Relaxed surfaces of Mg2MnNb2O8 (C2/c)

Miller indices refer to the conventional cell with roughly a = 19.4 Å, b = 6.1 Å, c = 5.2 Å, beta = 90.3°. A slab's termination, or an adsorbate's site, needn't be the most stable one. Unless it was free, the lattice is the bulk crystal's, which may come from another functional.

A (010) slab with CO added as an adsorbate (1 C, 12 Mg, 6 Mn, 12 Nb and 49 O atoms), relaxed in r2SCAN with the first 39 atoms held:
80
Lattice="5.1477 0 0 -0.0548 19.1481 0 0 0 22.4793" pbc="T T F"
O 5.043 1.352 5.977
O 2.624 17.796 5.977
O 2.242 3.602 6.09
O 0.278 15.546 6.09
O 4.47 5.964 6.423
O 2.794 8.372 6.423
O 4.873 10.776 6.423
O 3.197 13.184 6.423
Mg 1.09 5.225 6.525
Mg 1.429 13.924 6.525
Nb 1.144 2.256 6.906
Mn 1.26 9.574 6.906
Nb 1.375 16.892 6.906
Mn 3.861 0 7.064
Mg 3.608 4.355 7.444
Mg 4.059 14.793 7.444
Nb 3.72 7.312 7.553
Nb 3.947 11.836 7.553
O 2.283 1.115 7.785
O 0.299 3.746 7.763
O 2.22 15.402 7.763
O 0.236 18.033 7.785
O 2.273 5.915 7.926
O 0.246 13.233 7.926
O 0.247 8.222 8.049
O 2.272 10.927 8.049
O 4.85 1.28 8.956
O 2.816 17.869 8.956
O 4.917 6.028 9.241
O 2.808 8.211 9.225
O 4.859 10.937 9.225
O 2.75 13.12 9.241
O 3.076 3.645 9.271
O 4.591 15.504 9.271
Mn 1.287 0 9.435
Mg 1.264 4.503 9.371
Mg 1.255 14.645 9.371
Nb 1.148 7.353 9.729
Nb 1.371 11.795 9.729
Nb 3.974 2.223 10.251
Nb 3.693 16.923 10.25
Mn 3.834 9.575 10.546
Mg 3.858 5.072 10.608
Mg 3.807 14.08 10.622
O 0.206 3.545 10.739
O 2.046 5.928 10.709
O 0.474 13.219 10.708
O 2.306 15.606 10.738
O 2.315 1.361 10.758
O 0.201 17.791 10.756
O 0.265 8.287 11.027
O 2.252 10.859 11.029
O 4.877 1.353 11.933
O 2.789 17.79 11.932
O 4.812 15.488 12.045
O 2.851 3.657 12.056
O 4.825 5.826 12.215
O 2.833 8.458 12.193
O 4.832 10.684 12.18
O 2.853 13.332 12.232
Nb 1.404 2.262 12.429
Nb 1.112 16.878 12.416
Mg 1.517 5.222 12.536
Mg 1.01 13.923 12.531
Mn 1.264 9.584 12.918
Nb 3.982 7.323 13.067
Nb 3.696 11.829 13.066
Mn 3.807 19.146 13.061
Mg 4.036 4.353 13.453
Mg 3.658 14.828 13.516
O 2.328 1.198 13.559
O 0.654 3.61 13.559
O 1.848 15.535 13.557
O 0.185 17.932 13.564
O 2.886 5.976 13.887
O 4.814 13.143 13.884
O 0.079 8.227 14
O 2.454 10.924 14.007
C 4.616 15.827 15.421
O -0.035 16.204 16.353

A (010) slab with CO added as an adsorbate (1 C, 12 Mg, 6 Mn, 12 Nb and 49 O atoms), relaxed in r2SCAN with the first 39 atoms held:
80
Lattice="5.1477 0 0 -0.0548 19.1481 0 0 0 22.4793" pbc="T T F"
O 5.043 1.352 5.977
O 2.624 17.796 5.977
O 2.242 3.602 6.09
O 0.278 15.546 6.09
O 4.47 5.964 6.423
O 2.794 8.372 6.423
O 4.873 10.776 6.423
O 3.197 13.184 6.423
Mg 1.09 5.225 6.525
Mg 1.429 13.924 6.525
Nb 1.144 2.256 6.906
Mn 1.26 9.574 6.906
Nb 1.375 16.892 6.906
Mn 3.861 0 7.064
Mg 3.608 4.355 7.444
Mg 4.059 14.793 7.444
Nb 3.72 7.312 7.553
Nb 3.947 11.836 7.553
O 2.283 1.115 7.785
O 0.299 3.746 7.763
O 2.22 15.402 7.763
O 0.236 18.033 7.785
O 2.273 5.915 7.926
O 0.246 13.233 7.926
O 0.247 8.222 8.049
O 2.272 10.927 8.049
O 4.85 1.28 8.956
O 2.816 17.869 8.956
O 4.917 6.028 9.241
O 2.808 8.211 9.225
O 4.859 10.937 9.225
O 2.75 13.12 9.241
O 3.076 3.645 9.271
O 4.591 15.504 9.271
Mn 1.287 0 9.435
Mg 1.264 4.503 9.371
Mg 1.255 14.645 9.371
Nb 1.148 7.353 9.729
Nb 1.371 11.795 9.729
Nb 3.96 2.214 10.249
Nb 3.704 16.935 10.256
Mn 3.834 9.576 10.541
Mg 3.856 5.068 10.604
Mg 3.815 14.08 10.605
O 2.292 1.369 10.746
O 0.196 3.541 10.736
O 2.044 5.928 10.709
O 0.477 13.216 10.708
O 2.322 15.607 10.738
O 0.226 17.779 10.752
O 0.264 8.287 11.028
O 2.248 10.851 11.025
O 4.841 1.349 11.931
O 4.834 15.477 12.044
O 2.823 17.798 11.951
O 2.837 3.653 12.058
O 4.819 5.826 12.21
O 2.833 8.461 12.189
O 4.831 10.686 12.192
O 2.854 13.314 12.209
Nb 1.373 2.264 12.411
Nb 1.147 16.869 12.415
Mg 1.51 5.221 12.537
Mg 1.014 13.917 12.536
Mn 1.261 9.576 12.915
Mn 3.877 0.02 13.149
Nb 3.978 7.322 13.063
Nb 3.693 11.827 13.072
Mg 4.024 4.359 13.444
Mg 3.653 14.795 13.447
O 2.235 1.17 13.549
O 0.638 3.612 13.559
O 1.883 15.519 13.552
O 0.209 17.89 13.564
O 2.878 5.98 13.883
O 4.793 13.168 13.89
O 0.075 8.224 13.999
O 2.441 10.927 14.002
C 4.802 0.749 15.304
O 0.225 0.658 16.269

A (010) slab (12 Mg, 6 Mn, 12 Nb and 48 O atoms), relaxed in r2SCAN with the first 39 atoms held:
78
Lattice="5.1477 0 0 -0.0548 19.1481 0 0 0 22.4793" pbc="T T F"
O 5.043 1.352 5.977
O 2.624 17.796 5.977
O 2.242 3.602 6.09
O 0.278 15.546 6.09
O 4.47 5.964 6.423
O 2.794 8.372 6.423
O 4.873 10.776 6.423
O 3.197 13.184 6.423
Mg 1.09 5.225 6.525
Mg 1.429 13.924 6.525
Nb 1.144 2.256 6.906
Mn 1.26 9.574 6.906
Nb 1.375 16.892 6.906
Mn 3.861 0 7.064
Mg 3.608 4.355 7.444
Mg 4.059 14.793 7.444
Nb 3.72 7.312 7.553
Nb 3.947 11.836 7.553
O 2.283 1.115 7.785
O 0.299 3.746 7.763
O 2.22 15.402 7.763
O 0.236 18.033 7.785
O 2.273 5.915 7.926
O 0.246 13.233 7.926
O 0.247 8.222 8.049
O 2.272 10.927 8.049
O 4.85 1.28 8.956
O 2.816 17.869 8.956
O 4.917 6.028 9.241
O 2.808 8.211 9.225
O 4.859 10.937 9.225
O 2.75 13.12 9.241
O 3.076 3.645 9.271
O 4.591 15.504 9.271
Mn 1.287 0 9.435
Mg 1.264 4.503 9.371
Mg 1.255 14.645 9.371
Nb 1.148 7.353 9.729
Nb 1.371 11.795 9.729
Nb 3.973 2.222 10.251
Nb 3.694 16.926 10.252
Mn 3.832 9.576 10.541
Mg 3.858 5.071 10.607
Mg 3.809 14.076 10.611
O 0.205 3.545 10.738
O 2.046 5.929 10.708
O 0.476 13.219 10.71
O 2.311 15.603 10.739
O 2.313 1.363 10.756
O 0.206 17.784 10.757
O 0.268 8.292 11.028
O 2.247 10.855 11.029
O 4.875 1.353 11.932
O 2.793 17.795 11.934
O 2.851 3.658 12.054
O 4.817 15.49 12.054
O 4.826 5.826 12.214
O 2.836 8.456 12.188
O 4.827 10.692 12.189
O 2.844 13.321 12.217
Nb 1.403 2.261 12.427
Nb 1.118 16.885 12.428
Mg 1.517 5.22 12.535
Mg 1.005 13.926 12.539
Mn 1.26 9.575 12.901
Mn 3.863 0 13.074
Nb 3.982 7.321 13.066
Nb 3.686 11.828 13.073
Mg 4.035 4.352 13.453
Mg 3.637 14.8 13.458
O 2.327 1.201 13.558
O 0.655 3.61 13.556
O 1.867 15.537 13.559
O 0.191 17.942 13.56
O 2.885 5.976 13.885
O 4.787 13.172 13.893
O 0.08 8.227 13.997
O 2.438 10.923 14.001

A (010) slab (12 Mg, 6 Mn, 12 Nb and 48 O atoms), relaxed in HSE06+D4 with the first 39 atoms held:
78
Lattice="5.1477 0 0 -0.0548 19.1481 0 0 0 22.4793" pbc="T T F"
O 5.043 1.352 5.977
O 2.624 17.796 5.977
O 2.242 3.602 6.09
O 0.278 15.546 6.09
O 4.47 5.964 6.423
O 2.794 8.372 6.423
O 4.873 10.776 6.423
O 3.197 13.184 6.423
Mg 1.09 5.225 6.525
Mg 1.429 13.924 6.525
Nb 1.144 2.256 6.906
Mn 1.26 9.574 6.906
Nb 1.375 16.892 6.906
Mn 3.861 0 7.064
Mg 3.608 4.355 7.444
Mg 4.059 14.793 7.444
Nb 3.72 7.312 7.553
Nb 3.947 11.836 7.553
O 2.283 1.115 7.785
O 0.299 3.746 7.763
O 2.22 15.402 7.763
O 0.236 18.033 7.785
O 2.273 5.915 7.926
O 0.246 13.233 7.926
O 0.247 8.222 8.049
O 2.272 10.927 8.049
O 4.85 1.28 8.956
O 2.816 17.869 8.956
O 4.917 6.028 9.241
O 2.808 8.211 9.225
O 4.859 10.937 9.225
O 2.75 13.12 9.241
O 3.076 3.645 9.271
O 4.591 15.504 9.271
Mn 1.287 0 9.435
Mg 1.264 4.503 9.371
Mg 1.255 14.645 9.371
Nb 1.148 7.353 9.729
Nb 1.371 11.795 9.729
Nb 3.983 2.231 10.229
Nb 3.683 16.917 10.229
Mn 3.833 9.574 10.523
Mg 3.85 5.076 10.586
Mg 3.817 14.072 10.586
O 2.34 1.385 10.748
O 0.199 3.547 10.715
O 2.04 5.938 10.693
O 0.479 13.21 10.693
O 2.32 15.601 10.715
O 0.179 17.764 10.748
O 0.294 8.293 11.009
O 2.225 10.856 11.009
O 4.895 1.371 11.888
O 2.772 17.777 11.888
O 2.841 3.668 12.027
O 4.826 15.48 12.027
O 4.82 5.832 12.188
O 2.851 8.443 12.198
O 4.816 10.706 12.198
O 2.847 13.316 12.188
Nb 1.409 2.276 12.393
Nb 1.11 16.872 12.393
Mg 1.511 5.225 12.514
Mg 1.008 13.924 12.514
Mn 1.26 9.574 12.901
Mn 3.861 0 12.999
Nb 3.977 7.302 13.059
Nb 3.69 11.846 13.059
Mg 4.035 4.345 13.408
Mg 3.632 14.803 13.408
O 2.315 1.228 13.519
O 0.649 3.611 13.51
O 1.87 15.537 13.51
O 0.204 17.92 13.519
O 2.888 5.961 13.859
O 4.778 13.187 13.859
O 0.07 8.187 13.984
O 2.449 10.962 13.984
